Relaxed structures from a DFT study of EtSH adsorbed on TiN(111), with a full layer of O in the places of the next N, and H on one O in three

They can include metastable forms and reference structures, such as a clean host or a free molecule. Learned potentials proposed many of the starting structures, and made any amorphous part.

A slab (C2H10N36O24STi48), relaxed in r2SCAN+rVV10 with the first 48 atoms held:
121
Lattice="10.3475 0 0 -5.1737 8.9612 0 0 0 31" pbc="T T F"
O 1.725 0 5
O 6.898 0 5
O -0.862 1.494 5
O 4.311 1.494 5
O 1.725 2.987 5
O 6.898 2.987 5
O -0.862 4.481 5
O 4.311 4.481 5
O -3.449 5.974 5
O 1.725 5.974 5
O -0.862 7.468 5
O 4.311 7.468 5
Ti 3.449 0 5.95
Ti 8.623 0 5.95
Ti 0.862 1.494 5.95
Ti 6.036 1.494 5.95
Ti -1.725 2.987 5.95
Ti 3.449 2.987 5.95
Ti 0.862 4.481 5.95
Ti 6.036 4.481 5.95
Ti -1.725 5.974 5.95
Ti 3.449 5.974 5.95
Ti -4.311 7.468 5.95
Ti 0.862 7.468 5.95
N 0 0 7.17
N 5.174 0 7.17
N 2.587 1.494 7.17
N 7.761 1.494 7.17
N 0 2.987 7.17
N 5.174 2.987 7.17
N -2.587 4.481 7.17
N 2.587 4.481 7.17
N 0 5.974 7.17
N 5.174 5.974 7.17
N -2.587 7.468 7.17
N 2.587 7.468 7.17
Ti 1.725 0 8.389
Ti 6.898 0 8.389
Ti -0.862 1.494 8.389
Ti 4.311 1.494 8.389
Ti 1.725 2.987 8.389
Ti 6.898 2.987 8.389
Ti -0.862 4.481 8.389
Ti 4.311 4.481 8.389
Ti -3.449 5.974 8.389
Ti 1.725 5.974 8.389
Ti -0.862 7.468 8.389
Ti 4.311 7.468 8.389
N 0.862 1.497 9.616
N 6.035 1.498 9.617
N -1.721 2.987 9.615
N 3.453 2.987 9.616
N 0.861 4.477 9.613
N 6.033 4.477 9.614
N -1.726 5.978 9.616
N 3.447 5.979 9.616
N -4.307 7.468 9.616
N 0.867 7.469 9.616
N -1.726 8.957 9.614
N 3.448 8.959 9.614
Ti 5.174 0 10.84
Ti 2.588 1.491 10.838
Ti 7.76 1.493 10.84
Ti 2.588 4.479 10.838
Ti 7.759 4.479 10.837
Ti 0.001 5.974 10.835
Ti 5.173 5.974 10.839
Ti -5.171 8.959 10.839
Ti 0.001 2.989 10.856
Ti 5.173 2.989 10.858
Ti -2.586 7.47 10.857
Ti 2.589 7.472 10.857
N -0.861 1.503 12.066
N 4.316 1.502 12.071
N 1.714 2.989 12.065
N 6.888 2.987 12.073
N -0.856 4.469 12.066
N 4.318 4.47 12.07
N -3.446 5.983 12.068
N 1.729 5.983 12.068
N -0.875 7.469 12.068
N 4.299 7.467 12.07
N -3.442 8.95 12.071
N 1.731 8.95 12.07
Ti 0.895 1.435 13.24
Ti 3.369 2.989 13.249
Ti -1.683 5.904 13.243
Ti 0.78 7.469 13.249
Ti 3.487 0.073 13.26
Ti 8.663 0.071 13.254
Ti 6.078 1.424 13.252
Ti 8.55 2.99 13.264
Ti 0.897 4.546 13.259
Ti 6.077 4.552 13.257
Ti 3.488 5.902 13.251
Ti 5.955 7.469 13.252
O 0 0 14.272
O 2.581 1.492 14.287
O 7.763 1.489 14.277
O 2.582 4.474 14.274
O 7.757 4.481 14.27
O -0.002 5.973 14.267
O 5.172 5.972 14.274
O -0.002 8.958 14.273
O -0.003 2.993 14.362
O 5.172 2.985 14.385
O -2.583 7.457 14.384
O 2.584 7.464 14.384
H 0.114 3.002 15.346
H 5.177 2.985 15.348
H -2.552 7.4 15.344
H 2.565 7.446 15.346
H 1.832 1.982 16.321
H 9.631 0.936 16.445
H -3.815 8.547 16.629
S 0.963 2.475 17.232
C -0.093 0.985 17.338
C -4.459 8.675 17.501
H 5.229 7.805 17.554
H 9.61 1.167 18.2
H -3.838 8.704 18.396

A slab (C2H10N36O24STi48), relaxed in r2SCAN+rVV10 with the first 48 atoms held:
121
Lattice="10.3475 0 0 -5.1737 8.9612 0 0 0 31" pbc="T T F"
O 1.725 0 5
O 6.898 0 5
O -0.862 1.494 5
O 4.311 1.494 5
O 1.725 2.987 5
O 6.898 2.987 5
O -0.862 4.481 5
O 4.311 4.481 5
O -3.449 5.974 5
O 1.725 5.974 5
O -0.862 7.468 5
O 4.311 7.468 5
Ti 3.449 0 5.95
Ti 8.623 0 5.95
Ti 0.862 1.494 5.95
Ti 6.036 1.494 5.95
Ti -1.725 2.987 5.95
Ti 3.449 2.987 5.95
Ti 0.862 4.481 5.95
Ti 6.036 4.481 5.95
Ti -1.725 5.974 5.95
Ti 3.449 5.974 5.95
Ti -4.311 7.468 5.95
Ti 0.862 7.468 5.95
N 0 0 7.17
N 5.174 0 7.17
N 2.587 1.494 7.17
N 7.761 1.494 7.17
N 0 2.987 7.17
N 5.174 2.987 7.17
N -2.587 4.481 7.17
N 2.587 4.481 7.17
N 0 5.974 7.17
N 5.174 5.974 7.17
N -2.587 7.468 7.17
N 2.587 7.468 7.17
Ti 1.725 0 8.389
Ti 6.898 0 8.389
Ti -0.862 1.494 8.389
Ti 4.311 1.494 8.389
Ti 1.725 2.987 8.389
Ti 6.898 2.987 8.389
Ti -0.862 4.481 8.389
Ti 4.311 4.481 8.389
Ti -3.449 5.974 8.389
Ti 1.725 5.974 8.389
Ti -0.862 7.468 8.389
Ti 4.311 7.468 8.389
N 0.861 1.498 9.615
N 6.034 1.498 9.617
N -1.72 2.988 9.617
N 3.454 2.988 9.617
N 0.86 4.477 9.614
N 6.034 4.477 9.614
N -1.726 5.978 9.616
N 3.446 5.978 9.615
N -4.307 7.468 9.615
N 0.865 7.468 9.616
N -1.726 8.958 9.613
N 3.446 8.957 9.613
Ti 5.172 0 10.84
Ti 10.345 -0.001 10.835
Ti 2.586 1.494 10.839
Ti 7.761 1.492 10.839
Ti 2.586 4.48 10.839
Ti 7.76 4.479 10.84
Ti -0.002 5.973 10.84
Ti 5.171 5.973 10.836
Ti 0.003 2.988 10.856
Ti 5.176 2.99 10.857
Ti -2.585 7.469 10.856
Ti 2.587 7.469 10.856
N -0.859 1.502 12.067
N 4.316 1.5 12.071
N 1.712 2.988 12.069
N 6.885 2.987 12.071
N -0.857 4.472 12.073
N 4.318 4.47 12.071
N -3.442 5.979 12.065
N 1.73 5.982 12.069
N -0.876 7.467 12.071
N 4.296 7.467 12.066
N -3.441 8.953 12.063
N 1.731 8.95 12.069
Ti 0.9 1.424 13.242
Ti 3.369 2.985 13.25
Ti 0.783 7.468 13.249
Ti 5.97 7.468 13.23
Ti 3.49 0.06 13.266
Ti 8.665 0.069 13.254
Ti 6.078 1.425 13.251
Ti 8.542 2.989 13.251
Ti 0.904 4.551 13.259
Ti 6.076 4.555 13.26
Ti -1.686 5.913 13.266
Ti 3.492 5.905 13.252
O 2.583 1.489 14.273
O 7.763 1.488 14.274
O 2.586 4.478 14.273
O 7.757 4.477 14.273
O 0.002 5.97 14.271
O 5.173 5.979 14.275
O 0.001 8.96 14.271
O 5.173 8.954 14.273
O -0.002 2.981 14.385
O 5.173 2.985 14.385
O -2.592 7.466 14.372
O 2.585 7.465 14.387
H -0.021 2.973 15.348
H 5.175 2.983 15.348
H -2.731 7.466 15.349
H 2.55 7.453 15.349
H 5.477 7.562 16.238
H 1.718 0.912 16.331
H 9.578 0.937 16.587
C 1.25 0.549 17.247
S -3.94 7.684 17.205
C -0.128 1.152 17.444
H -0.05 2.239 17.556
H 1.911 0.789 18.081
H 9.737 0.764 18.342

A slab (C2H10N36O24STi48), relaxed in rev-vdW-DF2 with the first 48 atoms held:
121
Lattice="10.362 0 0 -5.181 8.9737 0 0 0 31.0434" pbc="T T F"
O 1.727 0 5.007
O 6.908 0 5.007
O -0.863 1.496 5.007
O 4.317 1.496 5.007
O 1.727 2.991 5.007
O 6.908 2.991 5.007
O -0.863 4.487 5.007
O 4.317 4.487 5.007
O -3.454 5.982 5.007
O 1.727 5.982 5.007
O -0.863 7.479 5.007
O 4.317 7.479 5.007
Ti 3.454 0 5.958
Ti 8.635 0 5.958
Ti 0.863 1.496 5.958
Ti 6.045 1.496 5.958
Ti -1.727 2.991 5.958
Ti 3.454 2.991 5.958
Ti 0.863 4.487 5.958
Ti 6.045 4.487 5.958
Ti -1.727 5.982 5.958
Ti 3.454 5.982 5.958
Ti -4.317 7.479 5.958
Ti 0.863 7.479 5.958
N 0 0 7.18
N 5.181 0 7.18
N 2.591 1.496 7.18
N 7.772 1.496 7.18
N 0 2.991 7.18
N 5.181 2.991 7.18
N -2.591 4.487 7.18
N 2.591 4.487 7.18
N 0 5.982 7.18
N 5.181 5.982 7.18
N -2.591 7.479 7.18
N 2.591 7.479 7.18
Ti 1.727 0 8.401
Ti 6.908 0 8.401
Ti -0.863 1.496 8.401
Ti 4.317 1.496 8.401
Ti 1.727 2.991 8.401
Ti 6.908 2.991 8.401
Ti -0.863 4.487 8.401
Ti 4.317 4.487 8.401
Ti -3.454 5.982 8.401
Ti 1.727 5.982 8.401
Ti -0.863 7.479 8.401
Ti 4.317 7.479 8.401
N 0.862 1.5 9.629
N 6.043 1.5 9.629
N -1.723 2.992 9.63
N 3.459 2.993 9.629
N 0.861 4.484 9.628
N 6.043 4.484 9.627
N -1.728 5.986 9.629
N 3.452 5.987 9.629
N -4.314 7.479 9.629
N 0.868 7.479 9.63
N -1.729 8.971 9.626
N 3.452 8.97 9.627
Ti -0.001 0 10.852
Ti 5.181 0.001 10.852
Ti 2.591 1.497 10.851
Ti 7.772 1.495 10.854
Ti 0.002 2.992 10.871
Ti 5.183 2.994 10.871
Ti -2.59 4.486 10.854
Ti 2.59 4.487 10.854
Ti -0.001 5.983 10.855
Ti 5.18 5.984 10.853
Ti -2.589 7.48 10.871
Ti 2.591 7.48 10.872
N -0.86 1.504 12.082
N 4.323 1.504 12.081
N 1.714 2.993 12.082
N 6.895 2.991 12.084
N -0.859 4.479 12.087
N 4.324 4.476 12.084
N -3.447 5.99 12.083
N 1.733 5.991 12.084
N -0.875 7.475 12.083
N 4.306 7.479 12.086
N -3.45 8.964 12.078
N 1.734 8.963 12.085
Ti 3.488 0.059 13.261
Ti 8.68 0.07 13.276
Ti 0.902 1.429 13.258
Ti 6.085 1.427 13.267
Ti 3.374 2.989 13.264
Ti 8.555 2.992 13.266
Ti 0.905 4.558 13.275
Ti 6.085 4.558 13.275
Ti -1.691 5.921 13.285
Ti 3.495 5.912 13.269
Ti 0.784 7.479 13.267
Ti 5.974 7.476 13.271
O 0.006 0.001 14.303
O 2.586 1.489 14.304
O 7.77 1.492 14.299
O 2.59 4.481 14.3
O 7.769 4.481 14.298
O 0.001 5.98 14.3
O 5.179 5.98 14.297
O -0.004 8.973 14.297
O -0.002 2.989 14.41
O 5.179 2.989 14.409
O -2.591 7.476 14.395
O 2.591 7.475 14.41
H -0.025 2.999 15.383
H 5.175 3.005 15.383
H 2.594 7.466 15.383
H -2.643 7.582 15.388
H 1.721 0.552 16.273
H 4.408 0.274 16.422
H 3.293 2.52 16.758
C 3.861 0.509 17.345
S -2.985 8.709 17.251
C 3.804 2.01 17.59
H 4.827 2.416 17.679
H -0.826 8.96 18.177
H 3.268 2.251 18.517

A slab (C2H10N36O24STi48), relaxed in vdW-DF2 with the first 48 atoms held:
121
Lattice="10.6041 0 0 -5.3021 9.1834 0 0 0 31.7688" pbc="T T F"
O 1.768 0 5.124
O 7.069 0 5.124
O -0.883 1.531 5.124
O 4.418 1.531 5.124
O 1.768 3.061 5.124
O 7.069 3.061 5.124
O -0.883 4.592 5.124
O 4.418 4.592 5.124
O -3.535 6.122 5.124
O 1.768 6.122 5.124
O -0.883 7.653 5.124
O 4.418 7.653 5.124
Ti 3.534 0 6.098
Ti 8.837 0 6.098
Ti 0.883 1.531 6.098
Ti 6.186 1.531 6.098
Ti -1.768 3.061 6.098
Ti 3.534 3.061 6.098
Ti 0.883 4.592 6.098
Ti 6.186 4.592 6.098
Ti -1.768 6.122 6.098
Ti 3.534 6.122 6.098
Ti -4.418 7.653 6.098
Ti 0.883 7.653 6.098
N 0 0 7.348
N 5.302 0 7.348
N 2.651 1.531 7.348
N 7.953 1.531 7.348
N 0 3.061 7.348
N 5.302 3.061 7.348
N -2.651 4.592 7.348
N 2.651 4.592 7.348
N 0 6.122 7.348
N 5.302 6.122 7.348
N -2.651 7.653 7.348
N 2.651 7.653 7.348
Ti 1.768 0 8.597
Ti 7.069 0 8.597
Ti -0.883 1.531 8.597
Ti 4.418 1.531 8.597
Ti 1.768 3.061 8.597
Ti 7.069 3.061 8.597
Ti -0.883 4.592 8.597
Ti 4.418 4.592 8.597
Ti -3.535 6.122 8.597
Ti 1.768 6.122 8.597
Ti -0.883 7.653 8.597
Ti 4.418 7.653 8.597
N -1.77 9.179 9.85
N 0.882 1.535 9.852
N 6.184 1.536 9.852
N -1.763 3.062 9.853
N 3.54 3.063 9.852
N 0.881 4.588 9.851
N 6.184 4.588 9.851
N -1.769 6.127 9.852
N 3.532 6.127 9.853
N -4.414 7.653 9.852
N 0.888 7.654 9.853
N 3.532 9.179 9.851
Ti 0 -0.001 11.098
Ti 5.302 0.001 11.097
Ti 2.651 1.532 11.095
Ti 7.953 1.53 11.099
Ti 0.002 3.063 11.13
Ti 5.304 3.065 11.131
Ti -2.65 4.591 11.099
Ti 2.65 4.591 11.098
Ti -0.002 6.123 11.1
Ti 5.3 6.123 11.098
Ti -2.649 7.655 11.131
Ti 2.652 7.655 11.132
N -0.881 1.538 12.364
N 4.423 1.538 12.362
N 1.756 3.063 12.364
N 7.058 3.061 12.366
N -0.879 4.585 12.368
N 4.424 4.582 12.366
N -3.53 6.129 12.365
N 1.772 6.129 12.366
N -0.893 7.65 12.364
N 4.408 7.653 12.368
N -3.532 9.175 12.36
N 1.773 9.174 12.367
Ti 3.576 0.071 13.572
Ti 8.889 0.081 13.589
Ti 0.931 1.453 13.571
Ti 6.234 1.451 13.581
Ti 3.442 3.059 13.576
Ti 8.744 3.063 13.578
Ti 0.931 4.675 13.587
Ti 6.233 4.673 13.586
Ti -1.724 6.048 13.595
Ti 3.583 6.041 13.581
Ti 0.79 7.656 13.58
Ti 6.101 7.651 13.583
O 0.005 0.001 14.612
O 5.298 0 14.608
O 2.648 1.526 14.61
O 7.952 1.528 14.608
O 2.65 4.586 14.609
O 7.951 4.587 14.607
O 0.001 6.121 14.609
O 5.3 6.12 14.606
O -0.002 3.059 14.724
O 5.3 3.06 14.724
O -2.652 7.649 14.71
O 2.651 7.65 14.724
H -0.019 3.065 15.694
H 5.297 3.076 15.694
H 2.652 7.642 15.694
H -2.687 7.719 15.693
H 1.717 0.522 16.743
H 4.457 0.355 16.826
H 3.284 2.582 17.107
C 3.924 0.601 17.742
S -3.039 8.93 17.706
C 3.821 2.119 17.939
H 4.827 2.554 17.99
H 4.442 0.129 18.579
H 3.302 2.37 18.865
